Relaxed structures: amorphous As15Se66Te19

A learned potential made each cell by melting and quenching, and DFT then relaxed it at 0 K.

A cell of the glass, with its volume free (As14Se65Te19), relaxed in r2SCAN+rVV10:
98
Lattice="14.5491 0 0 0 14.5491 0 0 0 14.5491" pbc="T T T"
Se 6.803 11.141 0.308
Se 10.522 11.931 0.316
As 1.812 14.298 0.32
As 6.884 4.467 0.409
Se 10.722 7.113 0.864
Se 4.205 14.365 0.954
Se 8.741 0.992 1.135
Se 13.646 4.463 1.155
Se 1.225 1.792 1.443
Te 4.641 11.877 1.413
Te 11.391 3.295 1.452
Se 0.883 12.469 1.574
Se 6.637 9.239 1.669
Te 11.624 13.74 1.727
Se 4.285 6.789 1.766
Se 1.397 8.717 1.967
Se 2.748 4.994 2.287
Se 10.148 5.403 2.39
Te 11.955 8.765 2.402
Se 7.372 14.282 2.665
Se 14.137 7.594 3.002
Se 5.993 6.338 3.246
Se 4.547 2.536 3.667
Te 8.509 10.528 3.686
Se 0.047 0.663 3.921
Se 2.405 9.665 3.86
As 0.734 12.862 3.979
Se 8.118 3.441 4.368
Se 8.8 8.025 4.384
Se 3.067 13.22 4.402
As 3.51 4.563 4.506
Se 10.798 11.432 4.591
Se 8.565 14.357 4.641
Se 5.479 7.93 5.055
Se 1.242 3.819 5.168
Se 3.168 7.853 5.224
As 1.726 1.496 5.469
Se 11.739 6.311 5.457
Se 5.245 1.413 5.609
As 7.658 1.682 5.905
As 10.5 8.287 6.071
Se 8.288 4.987 6.164
Te 3.368 11.608 6.457
Se 5.852 12.642 6.593
Te 11.688 0.704 6.679
Se 13.518 7.018 6.853
Se 0.692 10.255 6.886
Se 11.026 11.58 6.951
Te 5.98 5.292 7.191
Te 7.078 10.449 7.301
Te 13.855 13.626 7.318
Se 0.579 1.282 7.634
Se 10 13.567 7.637
Te 8.821 7.667 8.06
As 13.645 5.014 8.167
Se 2.896 3.204 8.586
Se 9.738 2.637 8.795
Te 2.92 5.751 8.839
Se 3.661 9.599 8.873
Se 6.24 3.521 9.117
As 1.314 10.429 9.091
Te 4.9 14.149 9.057
Se 7.303 0.456 9.23
Se 1.907 12.827 9.208
Se 11.874 5.418 9.746
Se 0.577 5.92 9.828
Se 6.912 10.524 9.894
Se 10.011 9.018 9.955
As 11.728 3.011 10.059
Se 8.251 4.024 10.137
As 4.607 11.102 10.483
Se 13.156 9.025 10.719
Se 2.406 2.511 10.791
Te 14.106 0.872 10.966
Se 6.345 6.952 10.987
Te 8.248 13.359 10.988
Se 11.602 14.415 11.006
Se 12.269 11.06 11.457
Te 4.336 0.782 11.568
Te 0.982 13.23 11.61
Se 10.03 7.549 11.762
Se 0.738 9.055 11.8
Se 11.088 3.25 12.377
Se 4.7 6.236 12.527
Te 4.523 9.467 12.629
Se 6.453 13.628 12.649
As 7.824 7.579 12.831
As 10.763 0.909 12.976
Se 5.204 4.076 13.252
As 14.356 4.141 13.429
Se 8.577 5.374 13.456
Se 1.446 5.9 13.746
Se 0.168 7.872 13.768
Se 1.826 2.777 13.866
Te 12.225 10.243 14.007
Se 2.979 10.806 14.046
Se 7.302 2.173 14.26
Se 12.72 0.61 14.437

A cell of the glass, with its volume free (As16Se67Te19), relaxed in r2SCAN+rVV10:
102
Lattice="14.7009 0 0 0 14.7009 0 0 0 14.7009" pbc="T T T"
Se 8.677 6.978 0.072
Se 13.172 1.93 0.303
Se 6.675 4.218 0.333
Se 13.841 13.151 0.632
Se 11.92 7.69 0.719
Se 9.485 10.513 1.024
Se 5.218 10.874 1.128
Se 1.279 5.624 1.289
As 5.973 8.64 1.576
Se 0.336 1.952 1.747
Se 3.738 7.71 1.74
Se 10.972 4.584 1.826
Te 6.162 2.382 2.043
Te 9.621 13.897 2.017
Se 10.19 2.242 2.057
Se 7.078 13.848 2.246
Te 3.492 14.492 2.226
Se 2.862 4.194 2.302
Te 14.231 9.76 2.544
Se 13.03 12.006 2.527
As 4.715 5.717 2.647
Te 14.033 6.058 3.003
As 6.62 11.577 2.965
Se 1.502 13.126 3.033
Se 10.312 9.85 3.105
Te 2.02 10.65 3.509
Se 14.109 1.143 3.76
Te 8.362 6.388 3.772
Se 7.262 3.229 4.111
Se 9.525 2.247 4.24
Se 8.421 8.932 4.166
Se 4.833 12.218 4.507
Se 1.081 7.062 4.616
Se 12.127 7.251 4.952
Se 13.843 2.974 5.142
Se 4.348 5.799 5.087
Se 8.908 12.552 5.323
Se 2.658 1.17 5.645
As 11.301 5.12 5.618
Se 5.722 7.509 5.865
Se 12.19 11.316 5.86
Se 8.966 5.61 6.121
As 1.972 13.654 6.447
As 14.363 7.644 6.477
Se 5.439 11.066 6.491
Se 7.3 13.738 6.55
Te 1.328 3.088 6.635
Se 4.124 9.151 6.663
Se 14.335 14.167 6.722
Se 0.85 10.796 6.908
Se 9.542 9.06 6.983
As 10.143 11.417 7.121
As 8.442 1.019 7.294
Te 5.508 3.254 7.513
As 13.621 11.992 7.689
Se 14.185 5.577 7.798
Se 1.914 7.412 7.905
Se 11.85 5.279 7.991
Se 10.109 14.543 8.54
Se 2.598 13.541 8.808
Se 6.652 1.412 8.901
Te 11.228 2.146 8.899
Se 5.171 5.159 9.099
Te 14.513 1.426 9.244
Se 7.205 6.418 9.184
Se 12.947 9.028 9.152
Te 1.269 9.503 9.307
Te 10.361 8.25 9.36
Se 2.432 1.048 9.5
Se 7.708 11.256 9.516
Se 1.866 4.48 10.254
Se 5.892 10.153 10.482
Se 10.997 11.836 10.714
Se 14.518 3.547 10.867
As 9.262 10.2 11.004
Se 5.332 13.758 11.074
Se 14.69 11.611 11.182
As 12.768 10.246 11.315
Te 13.472 14.329 11.294
Se 7.774 6.274 11.44
Te 11.611 1.877 11.622
Se 11.327 6.595 11.805
Te 3.831 7.354 11.777
As 7.624 14.127 11.76
As 3.47 3.466 11.863
Te 9.096 4.107 11.947
Se 13.588 6.642 12.004
Se 1.661 8.646 12.034
As 5.293 11.684 12.304
As 6.826 3.089 12.851
Se 7.478 12.211 13.229
Se 1.986 0.24 13.292
Se 3.717 5.39 13.351
Se 2.049 2.559 13.571
Se 7.411 0.943 13.726
Se 12.21 12.581 13.729
Te 10.252 14.28 13.981
Se 6.675 7.998 14.061
Te 14.086 8.174 14.089
As 10.193 8.763 14.154
Se 3.882 14.129 14.441
Se 12.348 4.079 14.639

A cell of the glass, with its volume free (As14Se65Te19), relaxed in r2SCAN+rVV10:
98
Lattice="14.5707 0 0 0 14.5707 0 0 0 14.5707" pbc="T T T"
Se 2.363 11.748 0.106
Se 2.881 0.934 0.241
Se 0.152 12.439 0.228
Te 13.387 4.768 0.695
Te 5.22 14.408 0.722
Se 5.468 6.233 0.786
Se 11.473 9.993 0.773
Se 14.548 8.434 0.912
Se 11.92 1.276 1.013
Se 5.307 3.912 1.053
Se 10.908 4.58 1.469
Se 13.93 2.359 1.587
Se 10.591 6.849 1.741
Te 7.599 3.151 1.816
Se 2.161 5.414 2.176
As 0.087 10.197 2.465
Te 10.82 12.636 2.742
Se 5.165 7.012 3
Se 5.519 0.093 3.218
Te 2.374 2.78 3.162
Se 2.326 9.551 3.259
Se 6.423 10.961 3.378
Se 2.206 14.568 3.404
Te 0.3 6.222 3.61
As 4.506 12.456 3.567
Se 7.341 7.552 3.651
Se 9.2 14.366 3.68
Se 14.522 14.177 3.869
Te 9.933 10.363 4.237
Se 13.301 9.258 4.283
Se 8.323 5.584 4.504
Se 10.596 3 4.607
Se 12.85 3.49 4.842
As 7.805 11.582 5.243
Se 10.276 0.806 5.527
As 1.811 9.131 5.532
Se 2.073 3.31 5.63
Se 1.546 6.698 5.736
Se 14.26 0.588 5.96
Se 4.354 4.013 6.09
Te 10.488 7.605 6.053
Te 4.382 9.256 6.117
Te 14.001 10.922 6.143
Te 4.35 12.492 6.236
Se 3.989 0.541 6.264
Se 11.893 12.401 6.621
Se 7.507 9.69 6.771
Se 13.013 4.598 7.016
Te 8.34 6.199 7.154
Te 1.139 13.605 7.535
As 10.853 3.758 7.797
Se 8.77 13.755 7.809
Se 4.246 5.495 7.867
Se 5.327 1.149 8.096
Se 11.218 8.749 8.239
Se 11.782 1.582 8.375
Se 3.917 8.91 8.63
As 6.838 10.866 8.784
Se 8.306 2.477 8.94
Te 12.138 12.27 9.122
Te 0.482 5.965 9.191
Se 8.94 11.93 9.335
As 9.822 0.658 9.434
As 2.499 10.677 9.547
Se 14.159 13.955 9.467
Te 9.374 7.58 9.676
Se 4.847 14.186 9.804
Se 1.573 3.812 9.91
As 3.996 4.182 9.922
Se 11.105 4.868 9.963
Se 0.365 9.662 10.036
Se 7.302 5.355 10.143
Se 7.353 9.163 10.352
As 9.072 3.83 10.862
Te 2.718 0.462 10.956
Se 4.14 6.171 11.214
Te 0.803 7.601 11.447
Se 3.76 10.201 11.592
Se 11.006 10.282 11.902
Se 8.225 13.587 12.155
Se 6.465 5.946 12.292
Se 6.086 12.532 12.409
Se 14.519 13.231 12.526
Se 12.194 13.459 12.592
Se 14.169 1.9 12.685
Se 13.465 4.148 12.728
Se 3.444 2.059 12.814
Se 12.231 7.087 13.019
As 11.905 1.262 13.101
Se 9.013 5.429 13.289
Se 2.332 9.714 13.396
As 12.964 9.384 13.55
As 9.904 11.116 13.812
As 10.013 7.415 13.978
Se 7.958 9.629 13.982
Se 8.592 2.389 14.187
Se 6.424 11.373 14.438
Te 8.869 14.417 14.48

A cell of the glass, with its volume free (As16Se67Te19), relaxed in r2SCAN+rVV10:
102
Lattice="14.6174 0 0 0 14.6174 0 0 0 14.6174" pbc="T T T"
Se 11.069 9.178 0.025
Se 12.24 11.854 0.003
Se 7.304 3.522 0.078
Se 13.082 14.137 0.126
Se 5.551 14.266 0.356
Se 8.578 12.205 0.913
Te 7.829 9.445 0.998
Te 5.117 10.594 1.27
Se 3.18 1.827 1.361
Te 9.505 3.245 1.373
Se 6.524 6.997 1.392
Se 2.113 7.323 1.631
Se 14.013 2.608 1.766
Te 2.327 12.794 1.825
Se 11.675 0.155 1.88
Te 1.622 3.822 1.918
Se 0.222 11.483 2.094
Se 11.973 9.339 2.234
Se 12.269 5.731 2.547
Se 4.818 1.888 2.995
Se 10.901 7.509 3.264
Te 10.249 11.694 3.349
Te 2.816 9.034 3.465
Se 13.059 14.265 3.746
Se 8.379 10.023 3.799
Te 7.458 4.14 4.035
Se 0.579 10.041 3.97
Se 5.595 13.185 4.026
Se 1.964 14.211 3.978
As 14 1.86 4.065
As 7.86 6.731 4.147
Se 9.15 14.097 4.115
Te 4.036 5.521 4.263
Se 13.127 4.975 4.633
Se 5.559 7.5 4.741
As 4.083 0.294 4.788
Se 11.987 2.938 4.856
Te 4.6 11.203 5.316
Se 11.682 11.089 5.551
Se 1.754 2.608 6.02
Se 4.932 3.976 6.107
Se 8.849 6.714 6.431
Se 7.341 1.175 6.463
Te 8.867 4.136 6.528
Se 1.699 7.014 6.481
As 12.031 13.279 6.541
As 9.078 14.098 6.501
Se 7.975 11.953 6.774
Se 14.369 12.724 6.766
Se 3.518 12.419 7.234
Te 12.287 6.715 7.26
Se 1.113 9.153 7.271
Se 14.599 1.947 7.406
Se 3.156 3.657 7.666
Te 0.09 5.55 7.885
As 1.005 14.451 7.914
Se 11.465 1.386 8.312
Se 5.52 9.57 8.286
As 6.799 2.458 8.539
As 9.306 10.965 8.496
Se 4.506 6.579 8.821
As 5.374 11.978 8.835
Se 11.27 12.433 8.85
Se 12.099 8.523 9.046
Te 10.324 4.022 9.365
Se 5.451 0.607 9.563
As 10.123 14.614 9.631
Te 1.058 8.749 9.815
Se 0.824 11.236 10.006
Se 9.214 6.322 10.124
Se 0.157 14.257 10.175
Se 8.467 2.485 10.339
Se 5.896 5.457 10.298
Te 4.166 8.891 10.326
Se 8.111 11.664 10.506
Se 4.056 11.563 10.764
As 11.26 7.24 10.949
As 8.139 9.271 11.023
As 1.704 1.283 11.117
Se 4.42 3.809 11.145
Se 13.297 3.182 11.262
Se 14.166 5.354 11.366
Se 6.42 0.066 11.613
Se 11.414 0.11 11.701
Se 10.401 9.328 11.853
Te 13.842 11.421 12.189
Se 0.103 2.029 12.733
Se 2.775 14.431 12.693
Se 2.242 6.597 12.796
Se 6.813 9.171 12.97
As 4.814 1.063 13.174
Se 0.145 9.286 13.185
Se 9.725 14.479 13.315
Te 3.471 4.451 13.427
As 9.957 12.104 13.602
Se 13.691 5.831 13.684
Se 2.371 10.094 13.677
Se 11.385 5.564 13.823
Te 7.43 5.915 13.859
Se 5.356 12.132 13.885
Se 11.042 3.188 13.953
As 3.484 8.04 14.358

A cell of the glass, with its volume free (As14Se65Te19), relaxed in r2SCAN+rVV10:
98
Lattice="14.4982 0 0 0 14.4982 0 0 0 14.4982" pbc="T T T"
Se 9.087 9.803 0.055
Te 7.614 11.926 0.18
Se 9.46 13.683 0.437
As 13.246 3.293 0.482
Se 10.972 7.378 0.492
As 12.989 8.753 0.577
Te 5.305 9.389 0.924
Se 10.967 3.574 1.285
Se 4.762 5.441 1.291
Se 14.231 5.297 1.399
Se 12.311 10.891 1.558
Se 3.259 1.684 1.748
Se 12.553 0.18 1.915
Se 0.346 14.179 1.901
Te 7.025 5.495 2.433
Te 10.959 5.8 2.532
Se 5.609 11.134 2.643
Se 7.655 3.078 2.688
As 1.107 1.85 2.783
Se 13.819 8.148 2.776
Te 0.82 10.264 2.807
Te 1.95 5.193 3.508
Se 2.81 8.769 3.713
Se 8.547 12.523 3.745
Se 12.736 1.076 4.183
Se 5.648 0.543 4.364
As 10.412 1.641 4.632
Se 4.146 10.421 4.592
Se 9.384 9.337 4.753
Se 2.084 1.319 4.935
Se 6.882 2.453 4.866
Se 0.369 11.689 4.908
Se 10.463 12.823 5.137
Se 10.605 3.989 5.223
Te 14.157 5.079 5.165
Se 6.793 13.157 5.195
Se 3.631 4.757 5.388
Se 10.91 7.676 5.402
Se 6.058 7.813 5.817
Se 12.901 8.899 5.87
Se 7.593 6.033 6.175
Te 0.226 1.837 6.602
Te 3.79 6.934 6.664
Se 8.347 10.134 6.694
As 1.931 10.791 6.693
Se 10.263 1.068 6.964
Se 3.071 12.844 7.043
Se 13.999 13.918 7.002
As 9.422 12.268 7.252
Se 0.479 5.816 7.417
As 10.229 3.408 7.597
Se 9.002 6.584 7.924
Te 13.694 8.023 8.173
Se 11.471 11.631 8.302
Se 3.045 3.269 8.429
Se 5.232 10.501 8.635
Se 0.512 11.072 8.648
Se 12.39 3.495 8.748
As 1.193 13.419 8.676
Se 5.594 13.982 8.952
Se 6.837 3.864 9.187
Te 4.536 5.078 9.322
Se 5.444 8.568 9.934
Se 7.5 0.348 10.039
Se 7.958 5.727 9.981
Se 13.481 14.062 10.257
Se 3.083 1.587 10.367
Te 10.799 2.508 10.468
Se 3.094 8.243 10.48
As 5.361 12.086 10.46
Te 10.856 12.967 10.526
Se 0.479 6.906 10.583
Te 9.139 9.283 10.583
Se 11.244 6.449 10.744
Se 8.507 11.693 10.762
Se 2.997 12.12 11.021
Te 0.858 2.638 11.23
Se 12.322 9.587 11.573
As 6.331 1.649 11.72
As 13.158 7.29 12.022
Se 14.354 0.499 12.233
As 10.758 4.577 12.183
Se 3.993 5.218 12.304
Te 14.322 10.948 12.506
Se 13.088 4.301 12.716
Te 3.026 14.285 12.661
Se 8.099 8.568 12.835
Se 9.994 0.183 12.88
As 3.679 8.247 12.863
Se 8.313 2.357 12.953
Se 7.388 4.722 13.137
Se 5.562 14.337 13.171
Se 3.858 10.613 13.563
As 5.292 3.935 13.877
Te 12.467 12.376 13.947
Te 1.777 5.146 13.967
Se 1.632 7.844 14.003
Se 2.232 2.229 14.169

A cell of the glass, with its volume free (As16Se67Te19), relaxed in r2SCAN+rVV10:
102
Lattice="14.6116 0 0 0 14.6116 0 0 0 14.6116" pbc="T T T"
As 2.857 6.098 0.657
Se 11.217 7.341 0.939
Te 7.152 5.761 1.13
Se 0.144 8.895 1.167
Se 1.468 4.205 1.294
Se 3.562 12.564 1.463
Se 13.955 5.157 1.684
Te 9.768 5.593 2.125
Se 13.118 10.294 2.162
Te 6.084 0.708 2.273
Se 8.543 1.543 2.399
Te 2.332 9.271 2.39
Se 9.578 9.898 2.558
Se 13.639 0.807 2.729
Se 5.887 8.898 2.793
Se 4.953 2.983 2.963
As 11.55 8.619 2.996
Se 7.17 12.119 3.099
Se 10.802 13.321 3.122
Se 0.106 13.397 3.301
Te 2.556 14.074 3.329
Se 3.937 5.764 3.608
Se 13.496 5.135 3.975
Se 5.967 6.898 4.069
Se 11.91 3.326 4.154
As 9.427 11.712 4.161
Te 9.577 0.768 4.554
Te 2.254 7.667 4.642
As 6.352 10.423 4.614
Se 8.148 4.584 4.822
Se 5.626 0.144 4.915
As 13.577 1.749 4.914
Se 4.141 11.207 5.091
Se 2.326 2.11 5.217
As 4.832 2.372 5.314
As 10.173 5.86 5.462
Se 12.107 10.929 5.491
Se 0.894 10.02 5.569
Se 9.17 7.996 6.074
Se 8.176 2.745 6.219
Se 12.324 14.605 6.211
Te 13.54 8.681 6.268
Se 7.763 12.948 7.151
As 14.579 3.758 7.402
Se 1.829 2.206 7.543
Se 10.307 4.767 7.645
Te 4.293 10.883 7.6
Se 1.552 5.576 7.652
Se 3.793 14.18 7.668
Te 11.353 11.697 7.779
Se 12.025 1.434 8.01
As 8.078 6.911 7.955
Se 8.88 11.06 8.037
Se 12.303 5.943 8.122
Te 4.271 8.101 8.054
Se 0.728 12.648 8.1
Se 0.396 7.477 8.374
Se 5.504 0.823 8.687
Te 4.789 4.765 8.835
Te 11.769 8.386 8.943
Se 6.588 8.526 9.017
As 1.61 10.633 9.176
As 7.051 13.691 9.346
Se 8.797 0.724 9.421
As 2.207 13.98 9.496
Se 13.756 3.474 9.682
Se 7.072 4.378 9.821
Se 9.457 7.774 9.819
Te 13.578 0.618 10.071
Se 3.004 11.989 10.66
Se 12.033 13.228 10.673
Se 14.332 10.131 10.777
Se 10.248 4.525 11.028
As 0.488 4.958 11.226
Se 2.705 7.72 11.568
As 14.154 12.342 11.578
Se 8.526 1.426 11.696
Se 1.987 3.145 11.704
Te 6.819 6.32 11.708
Te 4.326 4.209 11.834
Se 10.624 10.511 11.775
As 10.76 2.281 11.878
Se 6.966 10.95 11.904
As 8.892 12.382 12.033
Se 11.733 5.855 12.335
Te 3.837 9.565 12.833
Se 14.054 0.94 12.895
Se 13.414 4.338 12.877
Se 3.553 0.215 12.973
Se 5.869 14.394 13.243
Se 1.377 6.7 13.27
Se 8.23 5.109 13.49
Se 11.706 10.348 13.796
Se 5.657 8.056 13.88
Se 13.485 11.982 13.867
Se 2.573 12.93 14.008
Te 12.028 0.097 14.056
Se 6.49 1.736 14.346
Se 10.783 2.471 14.256
Te 7.373 10.274 14.379
Se 8.836 12.637 14.359
Se 4.418 4.436 14.512
